Relaxed structures from a DFT study of the reaction RuCp2 → Ru(C5H5)* + C5H5* (dissociative adsorption) on Ir(111), with a quarter layer of O in fcc hollows (2×2)

They can include metastable forms and reference structures, such as a clean host or a free molecule. Learned potentials proposed many of the starting structures, and made any amorphous part.

A slab (Ir64O4), relaxed in r2SCAN+rVV10 with the first 32 atoms held:
68
Lattice="10.8437 0 0 -5.4218 9.3909 0 0 0 27.5" pbc="T T F"
Ir 0 1.565 6
Ir 2.711 1.565 6
Ir 5.422 1.565 6
Ir 8.133 1.565 6
Ir -1.355 3.913 6
Ir 1.355 3.913 6
Ir 4.066 3.913 6
Ir 6.777 3.913 6
Ir -2.711 6.261 6
Ir 0 6.261 6
Ir 2.711 6.261 6
Ir 5.422 6.261 6
Ir -4.066 8.608 6
Ir -1.355 8.608 6
Ir 1.355 8.608 6
Ir 4.066 8.608 6
Ir 1.355 0.783 8.213
Ir 4.066 0.783 8.213
Ir 6.777 0.783 8.213
Ir 9.488 0.783 8.213
Ir 0 3.13 8.213
Ir 2.711 3.13 8.213
Ir 5.422 3.13 8.213
Ir 8.133 3.13 8.213
Ir -1.356 5.478 8.213
Ir 1.355 5.478 8.213
Ir 4.066 5.478 8.213
Ir 6.777 5.478 8.213
Ir -2.711 7.826 8.213
Ir 0 7.826 8.213
Ir 2.711 7.826 8.213
Ir 5.422 7.826 8.213
Ir 1.353 2.348 10.398
Ir 6.775 2.349 10.399
Ir -1.357 2.352 10.381
Ir 4.065 2.351 10.381
Ir -2.709 4.694 10.381
Ir -0.003 4.694 10.381
Ir 2.714 4.694 10.382
Ir 5.418 4.694 10.382
Ir -4.067 7.047 10.382
Ir -1.357 7.044 10.399
Ir 1.355 7.047 10.381
Ir 4.065 7.044 10.399
Ir -5.42 9.39 10.381
Ir -2.714 9.39 10.382
Ir 0.002 9.389 10.382
Ir 2.708 9.389 10.381
Ir 0.066 1.6 12.639
Ir 2.649 1.601 12.636
Ir 5.489 1.6 12.639
Ir 8.072 1.6 12.635
Ir 1.359 3.839 12.638
Ir 6.781 3.837 12.639
Ir -1.352 3.911 12.561
Ir 4.071 3.911 12.562
Ir -2.644 6.295 12.639
Ir -0.06 6.296 12.635
Ir 2.777 6.296 12.638
Ir 5.361 6.296 12.635
Ir -1.352 8.533 12.639
Ir 4.069 8.533 12.638
Ir -4.062 8.606 12.561
Ir 1.359 8.607 12.561
O 4.069 0.781 13.824
O 9.491 0.78 13.826
O 1.359 5.477 13.826
O 6.781 5.476 13.825

A slab (C10H10Ir64O4Ru), relaxed in r2SCAN+rVV10 with the first 32 atoms held:
89
Lattice="10.8437 0 0 -5.4218 9.3909 0 0 0 27.5" pbc="T T F"
Ir 0 1.565 6
Ir 2.711 1.565 6
Ir 5.422 1.565 6
Ir 8.133 1.565 6
Ir -1.355 3.913 6
Ir 1.355 3.913 6
Ir 4.066 3.913 6
Ir 6.777 3.913 6
Ir -2.711 6.261 6
Ir 0 6.261 6
Ir 2.711 6.261 6
Ir 5.422 6.261 6
Ir -4.066 8.608 6
Ir -1.355 8.608 6
Ir 1.355 8.608 6
Ir 4.066 8.608 6
Ir 1.355 0.783 8.213
Ir 4.066 0.783 8.213
Ir 6.777 0.783 8.213
Ir 9.488 0.783 8.213
Ir 0 3.13 8.213
Ir 2.711 3.13 8.213
Ir 5.422 3.13 8.213
Ir 8.133 3.13 8.213
Ir -1.356 5.478 8.213
Ir 1.355 5.478 8.213
Ir 4.066 5.478 8.213
Ir 6.777 5.478 8.213
Ir -2.711 7.826 8.213
Ir 0 7.826 8.213
Ir 2.711 7.826 8.213
Ir 5.422 7.826 8.213
Ir 2.717 0.008 10.372
Ir 6.775 2.348 10.41
Ir -1.353 2.352 10.375
Ir 1.356 2.353 10.423
Ir 4.065 2.357 10.393
Ir -2.704 4.689 10.376
Ir 0.011 4.698 10.395
Ir 2.705 4.693 10.431
Ir 5.407 4.689 10.379
Ir -1.356 7.048 10.39
Ir 1.371 7.029 10.407
Ir 4.053 7.035 10.44
Ir 6.773 7.045 10.364
Ir -5.421 9.388 10.38
Ir 0.01 9.388 10.385
Ir 2.705 9.381 10.373
Ir 0.047 1.549 12.626
Ir 2.683 1.57 12.626
Ir 5.484 1.588 12.638
Ir 8.09 1.583 12.625
Ir -1.343 3.915 12.558
Ir 4.069 3.926 12.624
Ir 6.789 3.852 12.614
Ir -2.665 6.296 12.631
Ir 5.464 6.308 12.568
Ir -0.126 6.352 12.59
Ir -4.041 8.61 12.554
Ir -1.351 8.569 12.641
Ir 1.381 8.594 12.569
Ir 4.096 8.593 12.633
Ir 1.346 3.757 12.695
Ir 2.881 6.349 12.861
O 1.262 5.472 13.74
O 4.08 0.781 13.879
O 9.489 0.797 13.897
O 6.816 5.472 13.878
H -1.913 3.684 14.636
C 4.023 4.37 14.664
C 3.593 5.828 14.815
H 5.069 4.22 14.964
H 4.42 6.51 15.034
C -1.201 3.861 15.448
Ru 1.026 4.408 15.459
C 3.138 3.625 15.607
H -0.419 1.801 15.82
H 3.25 2.559 15.764
H -1.473 6.038 15.86
C 2.635 5.81 15.984
C -0.465 2.836 16.12
C -1.041 5.09 16.146
H 2.338 6.722 16.489
C 2.756 4.543 16.631
C 0.153 3.439 17.24
C -0.19 4.835 17.248
H 2.596 4.335 17.681
H 0.769 2.931 17.967
H 0.144 5.563 17.972

A slab (C10H10Ir64O4Ru), relaxed in r2SCAN+rVV10 with the first 32 atoms held:
89
Lattice="10.8437 0 0 -5.4218 9.3909 0 0 0 27.5" pbc="T T F"
Ir 0 1.565 6
Ir 2.711 1.565 6
Ir 5.422 1.565 6
Ir 8.133 1.565 6
Ir -1.355 3.913 6
Ir 1.355 3.913 6
Ir 4.066 3.913 6
Ir 6.777 3.913 6
Ir -2.711 6.261 6
Ir 0 6.261 6
Ir 2.711 6.261 6
Ir 5.422 6.261 6
Ir -4.066 8.608 6
Ir -1.355 8.608 6
Ir 1.355 8.608 6
Ir 4.066 8.608 6
Ir 1.355 0.783 8.213
Ir 4.066 0.783 8.213
Ir 6.777 0.783 8.213
Ir 9.488 0.783 8.213
Ir 0 3.13 8.213
Ir 2.711 3.13 8.213
Ir 5.422 3.13 8.213
Ir 8.133 3.13 8.213
Ir -1.356 5.478 8.213
Ir 1.355 5.478 8.213
Ir 4.066 5.478 8.213
Ir 6.777 5.478 8.213
Ir -2.711 7.826 8.213
Ir 0 7.826 8.213
Ir 2.711 7.826 8.213
Ir 5.422 7.826 8.213
Ir 0.002 0.007 10.387
Ir 2.709 0 10.375
Ir 5.425 0.002 10.377
Ir 8.129 0 10.374
Ir -1.357 2.356 10.398
Ir 1.357 2.352 10.412
Ir 4.067 2.357 10.392
Ir 6.774 2.352 10.404
Ir -2.702 4.689 10.398
Ir 0.006 4.688 10.407
Ir 2.717 4.691 10.397
Ir 5.409 4.688 10.386
Ir -1.358 7.041 10.408
Ir 1.35 7.044 10.38
Ir 4.052 7.034 10.415
Ir 6.772 7.044 10.37
Ir 2.676 1.557 12.611
Ir 5.472 1.586 12.628
Ir 8.073 1.591 12.625
Ir 1.361 3.81 12.636
Ir 6.765 3.85 12.608
Ir -1.325 3.93 12.629
Ir -2.669 6.296 12.625
Ir -0.067 6.334 12.619
Ir 2.774 6.307 12.605
Ir 5.4 6.291 12.598
Ir 4.069 8.537 12.631
Ir -4.062 8.598 12.558
Ir -1.359 8.558 12.645
Ir 1.362 8.607 12.559
Ir 0.057 1.563 12.656
Ir 4.037 3.917 12.67
O 9.47 0.744 13.848
O 4.075 0.779 13.876
O 1.286 5.473 13.884
O 6.787 5.471 13.86
H 8.209 3.825 14.725
C 3.906 3.919 14.799
H 4.773 3.271 14.995
Ru 0.45 4.035 15.172
H 4.857 5.949 15.155
C -1.781 3.869 15.385
C 4.062 5.263 15.408
C 2.726 3.337 15.523
H 2.591 2.266 15.596
H 9.587 1.708 15.687
H -1.58 6.058 15.78
C -1.116 2.738 15.973
C -1.304 5.046 16.04
C 3.125 5.47 16.361
C 2.337 4.262 16.506
C -0.294 3.218 17.019
H 3.002 6.365 16.956
C -0.416 4.653 17.073
H 1.922 3.987 17.462
H 0.311 2.599 17.664
H 0.079 5.319 17.762

A slab (C10H10Ir64O4Ru), relaxed in r2SCAN+rVV10 with the first 32 atoms held:
89
Lattice="10.8437 0 0 -5.4218 9.3909 0 0 0 27.5" pbc="T T F"
Ir 0 1.565 6
Ir 2.711 1.565 6
Ir 5.422 1.565 6
Ir 8.133 1.565 6
Ir -1.356 3.913 6
Ir 1.356 3.913 6
Ir 4.066 3.913 6
Ir 6.777 3.913 6
Ir -2.711 6.261 6
Ir 0 6.261 6
Ir 2.711 6.261 6
Ir 5.422 6.261 6
Ir -4.066 8.608 6
Ir -1.356 8.608 6
Ir 1.356 8.608 6
Ir 4.066 8.608 6
Ir 1.356 0.783 8.214
Ir 4.066 0.783 8.214
Ir 6.777 0.783 8.214
Ir 9.488 0.783 8.214
Ir 0 3.13 8.214
Ir 2.711 3.13 8.214
Ir 5.422 3.13 8.214
Ir 8.133 3.13 8.214
Ir -1.356 5.478 8.214
Ir 1.356 5.478 8.214
Ir 4.066 5.478 8.214
Ir 6.777 5.478 8.214
Ir -2.711 7.826 8.214
Ir 0 7.826 8.214
Ir 2.711 7.826 8.214
Ir 5.422 7.826 8.214
Ir 2.708 0.003 10.382
Ir 5.425 0.001 10.381
Ir -1.356 2.35 10.381
Ir 1.357 2.352 10.405
Ir 4.066 2.358 10.402
Ir 6.771 2.351 10.405
Ir -2.71 4.693 10.379
Ir -0.002 4.694 10.379
Ir 2.72 4.691 10.398
Ir 5.413 4.691 10.397
Ir -4.069 7.046 10.38
Ir -1.358 7.045 10.406
Ir 1.355 7.046 10.379
Ir 4.063 7.039 10.405
Ir -5.419 9.389 10.38
Ir 2.708 9.39 10.379
Ir 0.049 1.591 12.639
Ir 2.648 1.583 12.627
Ir 5.488 1.583 12.63
Ir 8.087 1.592 12.635
Ir 6.794 3.85 12.615
Ir -1.353 3.914 12.561
Ir 1.343 3.852 12.615
Ir -2.65 6.295 12.639
Ir -0.057 6.295 12.636
Ir 2.762 6.299 12.625
Ir 5.372 6.301 12.624
Ir -1.354 8.543 12.642
Ir -4.065 8.604 12.562
Ir 1.36 8.604 12.562
Ir 4.068 8.554 12.635
Ir 4.069 3.899 12.711
O 4.069 0.779 13.852
O 9.49 0.781 13.866
O 1.349 5.484 13.852
O 6.787 5.483 13.85
C 4.067 3.787 14.806
H 4.06 5.081 14.75
H 1.878 3.631 15.368
H 6.258 3.652 15.369
H 2.739 7.518 15.517
H 5.433 7.506 15.555
C 2.907 3.505 15.667
C 5.23 3.516 15.667
C 3.354 7.192 16.345
C 4.791 7.184 16.365
Ru 4.063 5.128 16.537
C 3.356 3.074 16.934
C 4.784 3.08 16.934
C 2.894 6.676 17.586
C 5.21 6.664 17.619
H 2.723 2.802 17.764
H 5.42 2.814 17.765
H 1.862 6.54 17.87
H 6.231 6.518 17.934
C 4.039 6.339 18.371
H 4.022 5.898 19.355

A slab (C10H10Ir64O4Ru), relaxed in r2SCAN+rVV10 with the first 32 atoms held:
89
Lattice="10.8437 0 0 -5.4218 9.3909 0 0 0 27.5" pbc="T T F"
Ir 0 1.565 6
Ir 2.711 1.565 6
Ir 5.422 1.565 6
Ir 8.133 1.565 6
Ir -1.355 3.913 6
Ir 1.355 3.913 6
Ir 4.066 3.913 6
Ir 6.777 3.913 6
Ir -2.711 6.261 6
Ir 0 6.261 6
Ir 2.711 6.261 6
Ir 5.422 6.261 6
Ir -4.066 8.608 6
Ir -1.355 8.608 6
Ir 1.355 8.608 6
Ir 4.066 8.608 6
Ir 1.355 0.783 8.213
Ir 4.066 0.783 8.213
Ir 6.777 0.783 8.213
Ir 9.488 0.783 8.213
Ir 0 3.13 8.213
Ir 2.711 3.13 8.213
Ir 5.422 3.13 8.213
Ir 8.133 3.13 8.213
Ir -1.356 5.478 8.213
Ir 1.355 5.478 8.213
Ir 4.066 5.478 8.213
Ir 6.777 5.478 8.213
Ir -2.711 7.826 8.213
Ir 0 7.826 8.213
Ir 2.711 7.826 8.213
Ir 5.422 7.826 8.213
Ir -0.003 0.009 10.381
Ir 2.705 0.013 10.387
Ir 5.422 0.003 10.374
Ir 8.127 0.004 10.378
Ir -1.359 2.36 10.402
Ir 1.351 2.354 10.438
Ir 4.067 2.353 10.394
Ir 6.778 2.353 10.407
Ir -2.709 4.695 10.403
Ir -0.014 4.686 10.393
Ir 2.723 4.686 10.374
Ir 5.428 4.703 10.374
Ir -1.371 7.049 10.401
Ir 1.356 7.038 10.389
Ir 4.057 7.043 10.418
Ir -4.071 7.051 10.382
Ir -0.068 6.308 12.522
Ir 0.015 1.571 12.626
Ir 5.495 1.564 12.629
Ir 8.082 1.577 12.623
Ir 6.763 3.843 12.637
Ir 1.351 3.899 12.609
Ir 4.088 3.905 12.593
Ir -2.708 6.309 12.636
Ir 2.73 6.271 12.624
Ir 5.359 6.308 12.628
Ir 4.046 8.546 12.643
Ir -4.076 8.627 12.565
Ir -1.378 8.559 12.61
Ir 1.344 8.577 12.562
Ir -1.343 3.929 12.679
Ir 2.646 1.614 12.753
O 6.723 5.484 13.846
O 4.117 0.726 13.862
O 9.468 0.769 13.887
O 1.81 5.204 14.146
Ru 2.677 3.499 14.735
C -1.195 3.954 14.845
H -0.308 3.335 14.995
H -0.215 5.983 15.129
C -1.084 5.358 15.292
H 8.079 2.444 15.44
C 8.421 3.468 15.49
H 5.18 2.37 15.632
H 2.981 0.874 16.026
C 4.24 2.717 16.032
C -2.178 5.666 16.06
C 7.851 4.494 16.195
C 3.075 1.923 16.252
H 4.596 4.915 16.331
C 3.931 4.068 16.404
H -2.393 6.631 16.499
C 2.046 2.768 16.763
H 6.934 4.437 16.766
C 2.571 4.085 16.851
H 1.034 2.469 16.993
H 2.01 4.965 17.128

A slab (C10H10Ir64O4Ru), relaxed in r2SCAN+rVV10 with the first 32 atoms held:
89
Lattice="10.8437 0 0 -5.4218 9.3909 0 0 0 27.5" pbc="T T F"
Ir 0 1.565 6
Ir 2.711 1.565 6
Ir 5.422 1.565 6
Ir 8.133 1.565 6
Ir -1.355 3.913 6
Ir 1.355 3.913 6
Ir 4.066 3.913 6
Ir 6.777 3.913 6
Ir -2.711 6.261 6
Ir 0 6.261 6
Ir 2.711 6.261 6
Ir 5.422 6.261 6
Ir -4.066 8.608 6
Ir -1.355 8.608 6
Ir 1.355 8.608 6
Ir 4.066 8.608 6
Ir 1.355 0.783 8.213
Ir 4.066 0.783 8.213
Ir 6.777 0.783 8.213
Ir 9.488 0.783 8.213
Ir 0 3.13 8.213
Ir 2.711 3.13 8.213
Ir 5.422 3.13 8.213
Ir 8.133 3.13 8.213
Ir -1.356 5.478 8.213
Ir 1.355 5.478 8.213
Ir 4.066 5.478 8.213
Ir 6.777 5.478 8.213
Ir -2.711 7.826 8.213
Ir 0 7.826 8.213
Ir 2.711 7.826 8.213
Ir 5.422 7.826 8.213
Ir 2.702 0 10.382
Ir 4.063 2.339 10.375
Ir 6.773 2.344 10.407
Ir 1.351 2.356 10.417
Ir 9.482 2.351 10.378
Ir 0.004 4.698 10.389
Ir 2.725 4.69 10.375
Ir 5.418 4.692 10.394
Ir 8.13 4.694 10.374
Ir 4.059 7.043 10.437
Ir 6.763 7.043 10.387
Ir -1.368 7.054 10.402
Ir 1.357 7.06 10.392
Ir 0.001 9.389 10.403
Ir 2.698 9.388 10.402
Ir 5.412 9.389 10.381
Ir -0.075 6.296 12.523
Ir 0.044 1.615 12.643
Ir 2.64 1.597 12.628
Ir 5.475 1.613 12.638
Ir 8.097 1.603 12.623
Ir 6.814 3.849 12.629
Ir -1.335 3.939 12.561
Ir 1.356 3.89 12.625
Ir 4.084 3.9 12.594
Ir -2.68 6.306 12.61
Ir 2.721 6.272 12.608
Ir -4.088 8.609 12.565
Ir -1.396 8.581 12.636
Ir 4.069 8.592 12.626
Ir 1.348 8.59 12.678
Ir 5.348 6.293 12.754
O 4.034 0.825 13.846
O 9.491 0.807 13.887
O 6.852 5.461 13.862
O 1.817 5.224 14.144
Ru 3.728 5.326 14.735
C 1.398 8.453 14.844
H 2.38 7.998 14.994
H 0.139 6.584 15.128
C 0.241 7.651 15.291
H 7.335 1.179 15.439
C 6.622 0.368 15.489
H 5.947 3.713 15.638
C 5.182 4.362 16.035
H 6.16 6.368 16.015
C -0.576 8.441 16.059
C 5.449 0.344 16.194
C 5.295 5.768 16.247
H 3.447 2.968 16.345
C 3.855 3.965 16.411
H -1.517 8.14 16.499
H 5.035 1.164 16.765
C 4.053 6.248 16.757
C 3.168 5.141 16.853
H 3.813 7.276 16.981
H 2.126 5.194 17.134

A slab (C10H10Ir64O4Ru), relaxed in r2SCAN+rVV10 with the first 32 atoms held:
89
Lattice="10.8437 0 0 -5.4218 9.3909 0 0 0 27.5" pbc="T T F"
Ir 0 1.565 6
Ir 2.711 1.565 6
Ir 5.422 1.565 6
Ir 8.133 1.565 6
Ir -1.355 3.913 6
Ir 1.355 3.913 6
Ir 4.066 3.913 6
Ir 6.777 3.913 6
Ir -2.711 6.261 6
Ir 0 6.261 6
Ir 2.711 6.261 6
Ir 5.422 6.261 6
Ir -4.066 8.608 6
Ir -1.355 8.608 6
Ir 1.355 8.608 6
Ir 4.066 8.608 6
Ir 1.355 0.783 8.213
Ir 4.066 0.783 8.213
Ir 6.777 0.783 8.213
Ir 9.488 0.783 8.213
Ir 0 3.13 8.213
Ir 2.711 3.13 8.213
Ir 5.422 3.13 8.213
Ir 8.133 3.13 8.213
Ir -1.356 5.478 8.213
Ir 1.355 5.478 8.213
Ir 4.066 5.478 8.213
Ir 6.777 5.478 8.213
Ir -2.711 7.826 8.213
Ir 0 7.826 8.213
Ir 2.711 7.826 8.213
Ir 5.422 7.826 8.213
Ir -0.008 0.015 10.386
Ir 2.701 0.015 10.387
Ir 5.424 0.003 10.371
Ir 8.13 0.025 10.421
Ir -1.355 2.349 10.418
Ir 1.353 2.361 10.433
Ir 4.065 2.355 10.389
Ir 6.782 2.35 10.441
Ir -2.703 4.688 10.385
Ir -0.013 4.689 10.398
Ir 2.709 4.691 10.371
Ir 5.422 4.702 10.354
Ir -1.372 7.048 10.407
Ir 1.356 7.049 10.388
Ir 4.049 7.039 10.407
Ir 6.766 7.059 10.366
Ir -0.073 6.308 12.529
Ir 0.063 1.606 12.635
Ir 5.429 1.564 12.608
Ir 1.328 3.897 12.639
Ir 4.06 3.92 12.58
Ir 6.701 3.923 12.557
Ir -2.727 6.31 12.605
Ir 2.705 6.267 12.624
Ir 5.381 6.295 12.616
Ir 4.037 8.464 12.623
Ir -4.084 8.626 12.556
Ir -1.382 8.557 12.617
Ir 1.329 8.593 12.569
Ir -1.378 3.947 12.664
Ir 2.656 1.612 12.764
Ir 8.005 1.642 12.832
O 9.556 0.665 13.765
O 4.083 0.702 13.893
O 6.729 5.495 13.903
O 1.783 5.214 14.152
Ru 2.766 3.554 14.758
C -1.926 3.763 14.77
C 7.977 2.602 14.888
H -2.322 4.76 14.949
H 6.919 2.805 15.023
H 5.084 1.992 15.502
C -0.762 3.38 15.513
H 0.102 4.019 15.626
C 8.623 1.665 15.764
H 5.173 4.669 15.925
C 4.315 2.594 15.955
H 8.195 0.719 16.069
C -0.949 2.121 16.09
C 4.361 4.005 16.186
H 2.707 1.085 16.319
C 3.043 2.108 16.39
H -0.218 1.564 16.661
C 3.122 4.372 16.788
C 2.319 3.209 16.937
H 2.814 5.382 17.018
H 1.326 3.179 17.356

A slab (C10H10Ir64O4Ru), relaxed in r2SCAN+rVV10 with the first 32 atoms held:
89
Lattice="10.8437 0 0 -5.4218 9.3909 0 0 0 27.5" pbc="T T F"
Ir 0 1.565 6
Ir 2.711 1.565 6
Ir 5.422 1.565 6
Ir 8.133 1.565 6
Ir -1.356 3.913 6
Ir 1.356 3.913 6
Ir 4.066 3.913 6
Ir 6.777 3.913 6
Ir -2.711 6.261 6
Ir 0 6.261 6
Ir 2.711 6.261 6
Ir 5.422 6.261 6
Ir -4.066 8.608 6
Ir -1.356 8.608 6
Ir 1.356 8.608 6
Ir 4.066 8.608 6
Ir 1.356 0.783 8.214
Ir 4.066 0.783 8.214
Ir 6.777 0.783 8.214
Ir 9.488 0.783 8.214
Ir 0 3.13 8.214
Ir 2.711 3.13 8.214
Ir 5.422 3.13 8.214
Ir 8.133 3.13 8.214
Ir -1.356 5.478 8.214
Ir 1.356 5.478 8.214
Ir 4.066 5.478 8.214
Ir 6.777 5.478 8.214
Ir -2.711 7.826 8.214
Ir 0 7.826 8.214
Ir 2.711 7.826 8.214
Ir 5.422 7.826 8.214
Ir 2.715 0.01 10.379
Ir 10.836 0.007 10.371
Ir 1.355 2.342 10.416
Ir 6.773 2.349 10.411
Ir -1.354 2.381 10.418
Ir 4.069 2.361 10.393
Ir -2.707 4.692 10.381
Ir 0.017 4.683 10.386
Ir 2.721 4.695 10.409
Ir 5.405 4.691 10.384
Ir -1.369 7.047 10.414
Ir 1.344 7.024 10.447
Ir 4.054 7.045 10.424
Ir 6.761 7.051 10.356
Ir -0.001 9.385 10.396
Ir 2.698 9.383 10.383
Ir 2.68 1.541 12.579
Ir 0.02 1.576 12.623
Ir 5.498 1.595 12.638
Ir 8.11 1.6 12.634
Ir 1.396 3.887 12.583
Ir 6.786 3.855 12.625
Ir -1.318 3.95 12.635
Ir -2.747 6.309 12.595
Ir -0.007 6.258 12.636
Ir 5.43 6.309 12.559
Ir -4.081 8.627 12.553
Ir 1.369 8.595 12.571
Ir 4.079 8.604 12.613
Ir 4.075 3.913 12.732
Ir -1.374 8.566 12.693
Ir 2.729 6.288 12.776
O 4.107 0.829 13.881
O 9.481 0.795 13.915
O 6.769 5.435 13.886
O -0.716 5.161 14.242
C 1.855 4.143 14.659
C 3.223 3.573 14.756
C 4.181 4.62 14.803
C 2.057 5.615 14.773
C 3.45 5.91 14.818
Ru -1.458 6.928 14.759
H 3.417 2.566 15.1
H 1.286 6.272 15.15
H 1.052 3.688 15.232
H 5.188 4.52 15.184
H 3.871 6.812 15.243
H -2.955 9.321 15.504
C -2.432 8.496 15.964
H 6.821 6.935 16.126
H -0.324 9.242 16.09
C -3.001 7.235 16.297
C -1.032 8.445 16.258
C -1.965 6.418 16.836
C -0.748 7.162 16.831
H -2.074 5.384 17.127
H 0.21 6.821 17.193
